Relaxed structures: amorphous Si64Ca20Y16 oxide

A learned potential made each cell by melting and quenching, and DFT then relaxed it at 0 K.

A cell of the glass, with its volume free (Ca7O62Si23Y6), relaxed in r2SCAN+rVV10:
98
Lattice="11.0297 0 0 0 11.0297 0 0 0 11.0297" pbc="T T T"
O 5.089 1.059 0.049
O 2.001 1.284 0.084
O 4.216 6.761 0.316
O 9.428 4.282 0.54
O 10.119 7.67 0.529
O 1.318 5.911 0.598
O 1.756 8.678 0.818
O 10.703 10.261 0.792
Si 8.482 7.645 0.989
Si 0.201 8.794 1.11
O 9.933 1.7 1.167
O 8.206 9.195 1.426
Si 5.199 0.822 1.63
Si 9.228 3.064 1.608
Y 0.884 0.762 1.833
Ca 3.179 5.143 1.771
O 6.596 0.034 1.928
O 7.643 2.872 1.898
Y 10.622 5.734 1.944
Y 3.625 8.665 1.906
O 5.824 4.868 1.974
O 8.464 6.625 2.235
O 5.146 2.301 2.31
O 4.059 10.946 2.321
O 5.954 8.354 2.403
Si 6.999 9.581 2.473
Si 6.281 3.447 2.566
O 10.927 8.382 2.711
O 1.268 4.589 2.851
O 9.951 3.678 2.97
O 2.931 6.899 3.032
O 1.887 10.004 3.21
O 1.018 2.037 3.573
Si 0.433 3.508 3.712
Y 6.902 6.463 3.907
Si 0.62 9.258 3.885
O 7.497 9.732 4.027
O 6.472 3.594 4.193
O 4.018 8.719 4.322
Si 3.713 7.14 4.427
O 10.812 10.541 4.489
O 4.884 6.058 4.614
Y 3.736 10.854 4.624
O 7.164 1.166 4.933
O 8.658 6.077 5.076
O 0.828 8.186 5.057
O 0.159 4.144 5.161
Si 6.207 2.425 5.342
Si 7.052 10.622 5.345
O 4.668 1.905 5.357
O 2.906 6.867 5.844
Si 0.393 0.11 5.91
O 2.009 0.204 5.935
O 5.573 10.269 5.876
O 6.749 7.172 6.34
Si 1.471 7.457 6.323
O 10.806 1.539 6.392
Si 8.291 6.654 6.53
O 2.37 4.186 6.634
Si 0.836 4.586 6.552
O 8.088 10.335 6.553
O 6.69 3.116 6.752
O 0.596 6.193 6.82
Ca 4.424 5.387 6.916
O 9.231 8.01 6.927
O 10.754 10.14 7.011
Ca 3.203 2.194 7.078
O 1.846 8.558 7.426
Si 9.272 9.593 7.357
O 10.947 3.751 7.663
Ca 5.8 8.731 7.711
Si 10.919 2.123 7.9
O 8.545 5.752 7.858
O 4.614 3.567 8.228
Si 6.115 3.021 8.318
O 1.364 1.749 8.523
O 6.139 1.429 8.69
O 5.073 6.67 8.803
O 9.06 9.638 8.944
O 3.632 0.692 8.987
O 9.738 1.912 8.962
Si 1.836 8.859 9.014
Y 9.21 4.135 9.232
Ca 9.503 7.393 9.193
O 2.58 5.996 9.338
O 7.021 3.823 9.396
O 1.419 10.354 9.375
O 3.34 8.526 9.526
O 5.738 10.008 9.497
Si 5.188 0.445 9.571
Si 2.114 0.769 9.623
O 10.819 5.521 9.569
O 0.762 7.797 9.603
Si 3.843 6.982 9.787
Si 1.118 6.213 10.066
Ca 9.078 0.168 10.571
Ca 6.225 5.563 10.748
O 7.778 7.113 10.693

A cell of the glass, with its volume free (Ca7O62Si23Y6), relaxed in r2SCAN+rVV10:
98
Lattice="11.0788 0 0 0 11.0788 0 0 0 11.0788" pbc="T T T"
O 7.883 5.385 0.047
Ca 6.194 3.766 0.198
O 3.46 1.831 0.33
O 4.542 8.768 0.304
O 6.764 1.578 0.37
O 2.062 8.378 0.578
O 0.531 2.609 0.667
Si 6.969 6.565 0.659
Si 0.819 4.131 0.994
O 5.595 5.854 1.079
Si 1.556 9.862 1.056
O 6.452 10.115 1.117
O 2.493 4.123 1.358
Si 6.965 0.561 1.566
Si 3.247 2.676 1.652
Ca 3.522 6.306 1.839
O 7.621 7.464 1.862
O 0.244 9.611 1.992
O 2.774 10.497 2.006
O 4.704 3.218 2.306
O 8.344 0.457 2.399
O 0.193 4.735 2.393
O 5.818 0.903 2.748
O 2.606 1.883 2.955
O 7.166 3.144 3.163
O 8.281 5.444 3.294
O 3.667 8.011 3.273
Si 2.6 0.295 3.384
Si 5.719 2.424 3.38
Si 7.862 7.012 3.386
Y 5.126 9.537 3.351
Si 0.127 9.738 3.594
O 2.33 5.613 3.766
Si 0.836 5.005 3.852
O 7.18 9.715 3.933
Si 8.312 10.83 3.898
O 9.115 7.76 4.046
Si 8.105 4.08 4.104
O 1.25 10.82 4.068
O 6.433 7.134 4.154
O 9.815 10.289 4.169
O 0.45 8.351 4.384
O 3.813 11.023 4.378
O 9.497 3.409 4.474
O 0.989 3.637 4.768
O 0.041 5.999 4.819
O 5.253 2.608 4.883
Ca 3.463 4.006 5.009
O 7.968 0.848 5.069
Y 2.634 7.58 5.064
Si 10.195 7.285 5.173
Si 10.73 2.876 5.427
O 10.881 1.334 5.524
O 7.275 4.471 5.516
O 4.375 6.072 5.468
Si 5.535 7.17 5.529
O 4.891 8.656 5.704
O 9.076 6.29 6.072
Si 7.77 5.637 6.644
O 10.496 8.16 6.559
Ca 4.131 10.837 6.627
Si 7.79 0.547 6.677
O 6.619 6.846 6.748
O 2.175 9.607 6.733
Ca 10.954 10.601 6.674
O 10.48 3.454 6.948
O 6.208 0.773 7.045
Y 6.238 3.031 7.067
O 4.008 3.438 7.057
O 8.527 10.297 7.136
O 8.407 1.908 7.432
O 2.411 7.089 7.442
O 7.704 4.794 8.001
Si 2.1 8.589 7.972
Si 9.9 2.371 8.058
Si 10.532 7.579 8.102
Ca 7.389 8.692 8.171
O 10.91 1.132 8.339
O 11.051 6.055 8.261
O 3.373 1.18 8.479
Si 3.705 2.781 8.496
O 0.609 8.603 8.694
O 9.134 7.555 8.876
Y 1.898 5.551 9.104
O 5.206 2.96 9.209
O 2.423 3.477 9.199
O 3.153 8.995 9.173
O 9.7 3.155 9.433
O 6.088 9.989 9.535
Y 9.436 5.231 9.623
Y 1.267 1.572 10.014
Ca 5.016 0.815 10.094
O 3.308 6.583 10.392
O 6.824 7.783 10.612
Si 3.258 8.168 10.573
O 0.48 5.148 10.847
Si 6.044 9.177 10.899
O 1.305 10.75 10.866

A cell of the glass, with its volume free (Ca8O65Si24Y6), relaxed in r2SCAN+rVV10:
103
Lattice="11.1772 0 0 0 11.1772 0 0 0 11.1772" pbc="T T T"
O 7.552 10.091 0.022
O 9.136 5.085 0.335
Ca 10.809 9.226 0.343
O 1.956 6.211 0.355
O 3.714 8.112 0.5
O 3.363 10.53 0.554
Si 3.537 6.509 0.726
O 9.55 2.513 0.758
Si 2.94 0.9 0.91
O 2.442 3.752 0.927
O 5.676 3.878 0.919
O 6.907 7.907 1.258
Ca 7.28 2.179 1.449
Si 2.985 9.209 1.473
O 4.134 1.669 1.596
O 1.433 9.008 1.606
Ca 0.42 2.848 1.894
O 1.698 0.789 2.009
Si 9.328 5.234 1.962
O 3.917 6.014 2.215
Y 4.011 3.671 2.549
O 10.784 4.866 2.495
O 8.948 6.706 2.458
Si 7.883 7.908 2.541
O 8.864 9.213 2.455
O 8.228 4.184 2.588
O 10.684 10.855 2.692
O 3.786 9.189 2.924
O 8.156 0.642 2.967
Si 9.159 10.606 3.231
Si 0.922 0.169 3.31
O 1.942 3.583 3.556
O 6.637 2.712 3.944
Ca 5.003 6.841 3.992
O 7.113 7.886 3.955
Si 7.823 3.798 4.113
O 0.539 1.491 4.185
Ca 0.797 5.51 4.233
O 1.722 10.25 4.166
Si 3.209 9.616 4.412
O 4.358 4.658 4.662
O 7.424 5.232 4.81
Si 1.537 2.673 4.852
O 9.065 10.39 4.852
O 8.973 3.049 4.998
O 3.107 8.084 5.134
Y 7.815 1.161 5.196
O 4.145 10.528 5.28
O 10.182 6.634 5.365
O 2.799 1.977 5.504
Y 8.571 8.342 5.657
O 0.614 3.647 5.761
Si 4.632 4.336 6.214
Si 7.295 5.436 6.424
O 1.336 6.643 6.445
O 5.672 5.609 6.632
O 6.808 9.191 6.583
Si 2.439 7.846 6.653
O 6.376 0.682 6.827
Y 4.008 0.858 6.84
O 5.288 2.982 6.814
Si 10.892 6.67 6.819
O 1.539 9.172 6.935
Y 10.089 3.527 7.124
O 7.851 6.781 7.082
O 7.92 4.17 7.16
O 3.406 4.688 7.238
O 9.078 1.536 7.536
O 10.431 8.128 7.464
Si 6.428 10.401 7.57
O 10.641 10.634 7.633
O 3.479 7.663 7.826
O 10.474 5.549 7.868
Ca 5.698 7.598 7.938
Si 0.305 9.308 8.002
O 2.739 2.432 8.325
O 4.997 10.168 8.257
O 2.451 0.02 8.423
Si 10.116 0.716 8.485
Y 6.949 2.853 8.593
Si 3.288 3.919 8.649
O 7.646 10.499 8.635
O 0.275 1.661 8.773
Si 1.856 1.313 9.122
O 9.23 3.535 9.363
Ca 8.627 6.18 9.387
O 4.642 3.609 9.537
O 2.19 4.684 9.504
O 0.771 9.153 9.519
Ca 3.198 9.353 9.451
O 6.803 4.756 9.776
O 6.758 7.811 9.781
O 9.559 0.229 9.955
Si 7.912 0.008 10.072
O 7.145 1.403 10.294
O 2.132 1.389 10.727
Si 5.474 4.568 10.666
O 4.522 5.885 10.772
O 9.107 7.972 10.841
Si 9.773 3.67 10.859
O 0.195 4.064 10.928
Si 1.687 4.672 11.04
Si 7.564 8.435 10.996

A cell of the glass, with its volume free (Ca7O64Si24Y6), relaxed in r2SCAN+rVV10:
101
Lattice="11.066 0 0 0 11.066 0 0 0 11.066" pbc="T T T"
O 6.293 1.009 0.261
Y 10.064 7.669 0.414
Si 5.255 2.196 0.574
Ca 2.061 1.601 0.689
O 6.022 3.589 0.662
Si 2.507 8.539 0.686
O 8.783 4.955 0.812
O 1.205 7.623 0.885
Si 6.748 10.632 0.951
O 7.805 7.73 1.067
O 1.942 3.853 1.271
Ca 6.474 5.746 1.304
O 10.692 0.36 1.627
O 8.239 10.749 1.593
O 4.241 1.607 1.716
O 8.01 2.374 1.863
O 3.109 8.947 2.094
O 5.818 10.112 2.129
Si 9.181 5.253 2.382
O 10.088 6.607 2.517
Si 9.476 10.929 2.615
Si 2.308 4.029 2.822
O 5.34 6.899 2.934
O 9.794 3.851 3.046
O 3.661 4.931 2.999
O 7.782 5.554 3.119
Si 8.732 2.646 3.219
Si 4.034 1.725 3.328
O 2.637 2.533 3.434
Ca 7.992 7.739 3.547
Y 4.685 8.989 3.514
O 9.654 9.591 3.462
O 9.351 1.151 3.701
O 1.153 4.663 3.725
O 5.309 2.442 3.923
Si 4.625 5.848 3.938
O 3.728 0.269 3.957
Ca 11.059 8.006 4.267
O 7.771 2.868 4.564
O 5.721 4.85 4.689
Si 6.237 3.333 4.9
O 4.031 6.638 5.195
O 6.404 8.301 5.187
O 6.55 10.967 5.192
Si 0.893 5.003 5.281
O 3.309 9.307 5.4
Si 3.11 10.904 5.418
O 1.157 6.566 5.511
O 9.32 7.123 5.514
O 1.564 0.255 5.56
O 10.426 4.617 5.699
Y 8.457 0.747 5.805
Si 6.69 9.622 6.083
O 2.015 4.218 6.165
Si 9.305 5.697 6.295
O 0.447 9.061 6.346
O 5.945 2.904 6.419
O 3.944 0.548 6.592
O 7.846 5.154 6.583
Ca 6.032 6.394 6.552
Y 2.645 7.602 6.694
O 8.181 9.741 6.7
Si 0.644 10.612 6.714
O 10.345 0.404 6.82
O 5.597 9.637 7.321
O 8.122 2.019 7.665
Si 2.014 3.719 7.707
Ca 9.656 8.411 7.727
Si 6.564 2.38 7.815
O 10.052 6.071 7.771
Si 4.785 10.953 7.82
O 1.25 2.373 7.901
O 3.585 3.709 8.167
O 4.41 6.904 8.174
O 1.258 10.721 8.238
O 5.767 1.06 8.323
Y 10.421 1.77 8.612
O 1.249 4.88 8.637
O 2.069 8.324 8.649
O 6.138 3.516 8.968
Si 10.677 5.177 8.985
O 3.765 10.464 8.956
Si 2.271 9.818 9.167
O 9.867 3.81 9.284
Si 4.555 3.74 9.446
O 8.5 7.866 9.621
Si 4.544 6.808 9.765
O 4.291 5.189 10.18
O 10.873 6.103 10.259
O 6.05 7.091 10.316
O 0.542 1.055 10.387
O 9.162 1.148 10.448
O 4.128 2.491 10.438
Si 7.302 8.147 10.634
O 6.741 9.668 10.696
O 10.295 9.719 10.687
O 3.522 7.509 10.837
O 2.207 9.876 10.817
Y 8.183 3.086 10.933
Ca 1.871 5.678 10.975
Si 10.377 0.205 11.05

A cell of the glass, with its volume free (Ca8O65Si24Y6), relaxed in r2SCAN+rVV10:
103
Lattice="11.3036 0 0 0 11.3036 0 0 0 11.3036" pbc="T T T"
Si 8.826 9.247 0.015
Si 8.697 0.808 0.054
O 11.109 4.038 0.069
O 10.087 1.68 0.236
O 3.253 6.008 0.182
O 5.801 6.762 0.269
Si 6.163 8.211 0.779
O 4.786 9.047 1.122
O 6.248 3.197 1.242
Y 1.773 4.513 1.197
Si 3.247 9.552 1.157
O 0.529 6.326 1.388
O 2.144 8.44 1.446
O 8.227 0.578 1.603
O 8.791 6.045 1.643
O 9.059 9.41 1.621
O 3.844 3.836 1.743
O 4.624 1.35 2.017
Y 4.744 5.854 1.965
O 6.902 8.02 2.224
Si 5.093 2.928 2.328
Si 1.528 7.225 2.34
O 3.014 10.638 2.323
Si 8.757 10.675 2.604
Si 7.748 6.673 2.682
Si 3.356 0.788 2.848
O 2.139 1.851 2.804
Ca 9.992 2.217 2.766
O 2.735 6.212 2.75
O 0.647 3.851 3.052
O 10.096 11.253 3.229
O 6.598 5.697 3.263
Ca 10.481 5.673 3.389
O 0.617 7.568 3.622
O 7.558 10.488 3.688
O 5.295 3.197 3.879
O 8.803 7.142 3.884
Si 1.482 2.81 3.989
O 9.255 3.787 4.164
O 3.624 0.591 4.45
O 0.361 1.934 4.776
O 2.428 9.435 4.832
O 5.151 9.902 4.784
O 2.509 3.468 5.047
Ca 7.118 4.16 4.964
Si 6.748 9.936 4.975
Si 3.649 10.378 5.149
Ca 10.913 11.092 5.232
O 7.195 8.458 5.329
Si 8.632 7.723 5.392
Y 0.991 7.978 5.693
O 9.276 1.169 5.787
O 10.864 5.738 5.803
O 9.904 8.621 5.849
O 6.661 1.983 5.854
Ca 4.49 2.277 5.856
Y 10.276 3.319 5.939
O 8.207 6.404 6.291
O 7.161 10.781 6.327
Si 7.795 1.018 6.41
O 2.907 6.868 6.378
O 3.502 10.824 6.724
Y 2.588 4.696 6.854
O 0.752 10.145 7.001
O 8.498 3.61 7.125
O 5.007 4.383 7.063
Si 10.957 5.845 7.454
Si 2.234 10.265 7.636
O 0.491 4.471 7.717
Si 3.559 7.533 7.737
O 0.365 7.247 7.777
O 5.046 8.034 7.842
Si 8.134 6.614 7.917
O 8.048 1.172 8.041
O 2.821 2.746 7.954
O 2.581 8.776 8.171
O 8.126 8.179 8.258
Si 5.84 4.569 8.422
O 9.577 5.938 8.417
Ca 10.302 8.915 8.398
Si 8.211 2.745 8.459
O 6.887 5.782 8.52
Ca 6.361 9.606 8.596
O 3.211 6.215 8.743
O 6.688 3.231 8.915
O 2.287 11.299 8.871
Si 2.201 2.64 9.417
O 9.459 3.084 9.448
O 5.002 0.085 9.725
O 0.658 2.178 9.663
O 4.863 4.512 9.775
Si 3.428 0.119 10.02
O 2.338 4.125 10.148
Si 3.472 5.344 10.082
O 3.174 1.726 10.448
Si 10.683 2.793 10.47
O 7.561 1.533 10.564
O 9.776 8.218 10.586
O 9.107 10.71 10.621
Y 5.613 2.25 10.728
O 7.176 9.05 11.084
O 2.933 10.332 11.093
Ca 10.085 6.103 11.192

A cell of the glass, with its volume free (Ca7O64Si24Y6), relaxed in r2SCAN+rVV10:
101
Lattice="11.2743 0 0 0 11.2743 0 0 0 11.2743" pbc="T T T"
Y 5.576 5.626 0.347
O 2.584 1.328 0.53
O 6.063 0.647 0.754
O 3.37 5.837 0.826
O 11.13 2.904 1.145
O 10.826 9.36 1.118
O 8.645 6.006 1.341
O 6.418 7.452 1.344
Ca 8.065 10.303 1.488
O 1.865 10.374 1.847
Si 2.446 0.595 1.973
O 6.392 4.513 2.156
Si 7.747 7.11 2.184
Si 5.595 0.619 2.3
Si 0.526 9.607 2.341
Si 0.754 2.859 2.52
O 3.908 0.665 2.64
O 2.138 3.697 2.678
O 8.608 8.358 2.687
O 1.272 1.338 2.836
O 9.098 0.744 2.884
Y 2.627 5.879 2.908
O 3.683 8.167 2.949
O 6.257 10.551 2.898
O 5.986 1.941 3.136
Ca 7.999 2.755 3.117
O 1.115 8.266 3.09
O 0.452 5.786 3.256
O 10.797 3.288 3.544
Ca 5.723 8.609 3.544
O 7.111 6.55 3.643
Si 6.306 5.089 3.666
O 10.933 10.185 3.651
Ca 4.103 2.796 3.971
Si 2.538 8.432 4.046
O 4.726 5.27 4.107
Ca 10.326 7.572 4.098
Si 9.782 11.272 4.093
Si 11.161 4.701 4.302
O 7.16 4.216 4.73
O 9.877 5.435 4.928
O 2.616 7.028 4.881
O 2.339 9.785 4.86
O 8.694 10.464 5.033
O 10.63 0.856 5.251
O 1.095 4.142 5.285
O 6.982 1.09 5.896
O 5.384 8.394 5.875
O 4.535 2.36 6.067
Y 4.36 6.457 6.223
O 11.026 8.371 6.244
Y 0.857 10.279 6.246
O 4.828 10.99 6.222
Si 7.935 11.118 6.33
Y 8.465 4.877 6.487
Si 5.475 1.19 6.604
O 9.584 3.029 6.636
Si 10.125 1.557 6.685
Si 1.609 4.699 6.714
O 3.205 4.722 6.831
O 0.871 6.095 6.868
Si 5.484 9.649 6.858
O 7.068 10.025 7.133
O 9.086 0.464 7.289
Si 11.007 7.153 7.341
O 6.563 5.654 7.532
O 0.233 1.297 7.552
O 9.627 6.406 7.589
O 3.149 7.59 7.581
O 2.214 10.298 7.835
O 1.117 3.732 7.905
O 5.62 1.384 8.213
Ca 4.186 3.193 8.288
O 4.85 9.531 8.382
Si 0.808 2.364 8.645
O 0.6 7.66 8.704
O 7.495 7.864 8.742
Si 2.245 7.351 8.843
Si 6.725 6.457 8.944
O 9.774 9.434 8.93
Si 3.308 9.803 8.877
O 2.271 1.886 9.213
O 2.397 5.968 9.593
Si 8.518 8.739 9.647
O 5.343 6.599 9.707
O 11.015 2.676 9.816
O 2.592 8.645 9.843
O 3.6 11.019 9.976
Ca 6.035 11.204 9.952
O 7.665 5.591 10.137
Y 0.121 9.266 10.285
O 0.917 11.208 10.287
Si 2.304 0.684 10.353
O 4.151 4.105 10.386
O 9.356 7.561 10.589
O 7.732 9.783 10.584
Si 2.875 4.989 10.79
O 10.205 4.956 10.852
Si 11.251 3.728 11.039
Si 9.005 6.032 11.014
O 1.498 4.208 11.069
